Relaxed structures from a DFT study of O at the Σ5 (001) twist grain boundary in fcc Cu

They can include metastable forms and reference structures, such as a clean host or a free molecule. Learned potentials proposed many of the starting structures, and made any amorphous part.

A slab (Cu149), relaxed in r2SCAN with the first 20 atoms held:
149
Lattice="5.6536 5.6536 0 -5.6536 5.6536 0 0 0 38.16" pbc="T T F"
Cu 0.785 1.468 17.111
Cu -1.386 2.646 17.111
Cu 1.963 3.638 17.111
Cu -0.207 4.817 17.111
Cu 0.785 7.121 17.111
Cu -1.386 8.3 17.111
Cu 1.963 9.292 17.111
Cu -0.207 10.47 17.111
Cu -2.538 5.969 17.332
Cu 3.116 5.969 17.332
Cu 0.289 3.142 19.046
Cu 0.289 8.796 19.046
Cu -3.034 4.294 19.266
Cu 2.619 4.294 19.266
Cu -0.863 5.473 19.266
Cu 4.79 5.473 19.266
Cu -4.213 6.465 19.266
Cu 1.441 6.465 19.266
Cu -2.042 7.644 19.266
Cu 3.612 7.644 19.266
Cu 0.855 1.446 6.487
Cu -1.408 2.576 6.487
Cu -3.669 3.708 6.487
Cu 1.985 3.708 6.487
Cu -0.277 4.838 6.487
Cu -2.538 5.969 6.487
Cu 3.115 5.969 6.487
Cu 0.854 7.099 6.487
Cu -1.407 8.23 6.487
Cu -0.277 10.492 6.487
Cu -0.842 0.881 8.219
Cu 0.289 3.142 8.218
Cu -1.972 4.272 8.219
Cu 3.681 4.272 8.219
Cu -4.234 5.403 8.219
Cu 1.419 5.403 8.219
Cu -0.842 6.535 8.219
Cu -3.104 7.666 8.219
Cu 2.55 7.665 8.218
Cu 0.289 8.796 8.218
Cu 0.853 1.447 10.012
Cu -1.407 2.578 10.012
Cu -3.669 3.707 10.012
Cu 1.984 3.707 10.012
Cu -0.276 4.838 10.012
Cu -2.538 5.969 10.011
Cu 3.115 5.969 10.01
Cu 0.853 7.1 10.012
Cu -1.407 8.231 10.012
Cu -0.276 10.491 10.012
Cu -0.842 0.882 11.796
Cu 0.289 3.142 11.806
Cu -1.971 4.273 11.796
Cu 3.682 4.273 11.796
Cu -4.234 5.402 11.796
Cu 1.42 5.402 11.796
Cu -0.842 6.536 11.796
Cu -3.105 7.665 11.796
Cu 2.549 7.665 11.796
Cu 0.289 8.796 11.806
Cu 0.854 1.438 13.582
Cu -1.415 2.577 13.582
Cu -3.661 3.708 13.582
Cu 1.993 3.708 13.582
Cu -0.277 4.846 13.582
Cu -2.538 5.969 13.572
Cu 3.116 5.969 13.573
Cu 0.854 7.092 13.582
Cu -1.415 8.23 13.583
Cu -0.277 10.499 13.583
Cu 0.289 3.142 15.318
Cu 0.289 8.796 15.318
Cu -0.867 0.871 15.381
Cu -1.982 4.298 15.381
Cu 3.671 4.298 15.382
Cu -4.209 5.413 15.38
Cu 1.444 5.413 15.38
Cu -0.867 6.525 15.38
Cu -3.094 7.64 15.381
Cu 2.56 7.64 15.38
Cu -0.267 1.471 21.001
Cu 1.96 2.587 21.002
Cu -1.383 3.698 21.002
Cu -4.809 4.813 21.002
Cu 0.845 4.814 21.001
Cu -0.268 7.125 21.002
Cu 1.96 8.24 21.002
Cu -1.383 9.352 21.003
Cu -2.538 5.969 21.064
Cu 3.116 5.969 21.065
Cu -1.972 2.019 22.803
Cu 0.288 3.142 22.813
Cu -3.104 4.266 22.803
Cu 2.549 4.266 22.805
Cu -0.833 5.403 22.803
Cu 4.821 5.404 22.805
Cu -4.243 6.535 22.804
Cu 1.411 6.535 22.804
Cu -1.973 7.673 22.805
Cu 0.289 8.796 22.814
Cu -0.279 1.447 24.596
Cu 1.984 2.576 24.596
Cu -1.407 3.709 24.595
Cu -4.798 4.838 24.596
Cu 0.855 4.838 24.595
Cu -2.538 5.968 24.585
Cu 3.115 5.97 24.585
Cu -0.278 7.1 24.595
Cu 1.985 8.23 24.595
Cu -1.407 9.363 24.595
Cu -1.974 2.013 26.384
Cu 0.287 3.143 26.385
Cu -3.101 4.274 26.384
Cu 2.55 4.272 26.383
Cu -0.843 5.403 26.384
Cu 4.808 5.407 26.383
Cu -4.233 6.533 26.379
Cu 1.42 6.533 26.38
Cu -1.972 7.663 26.383
Cu 0.29 8.798 26.384
Cu -0.28 1.452 28.176
Cu 1.983 2.57 28.17
Cu -1.408 3.708 28.188
Cu -4.798 4.845 28.17
Cu 0.848 4.836 28.176
Cu -2.535 5.963 28.177
Cu 3.109 5.971 28.171
Cu -0.271 7.098 28.17
Cu 1.99 8.234 28.176
Cu -1.408 9.361 28.174
Cu -1.966 2.039 29.992
Cu 0.261 3.149 29.992
Cu -3.077 4.267 29.992
Cu 2.542 4.259 29.959
Cu -0.849 5.377 29.992
Cu 4.798 5.41 29.958
Cu -4.235 6.535 29.964
Cu 1.418 6.535 29.964
Cu -1.959 7.659 29.958
Cu 0.295 8.81 29.959
Cu -0.267 1.423 31.682
Cu 1.983 2.581 31.686
Cu -4.799 4.835 31.686
Cu 0.877 4.847 31.681
Cu -2.548 5.993 31.681
Cu 3.118 5.97 31.685
Cu -0.28 7.099 31.685
Cu 1.96 8.222 31.681
Cu -1.408 9.361 31.694
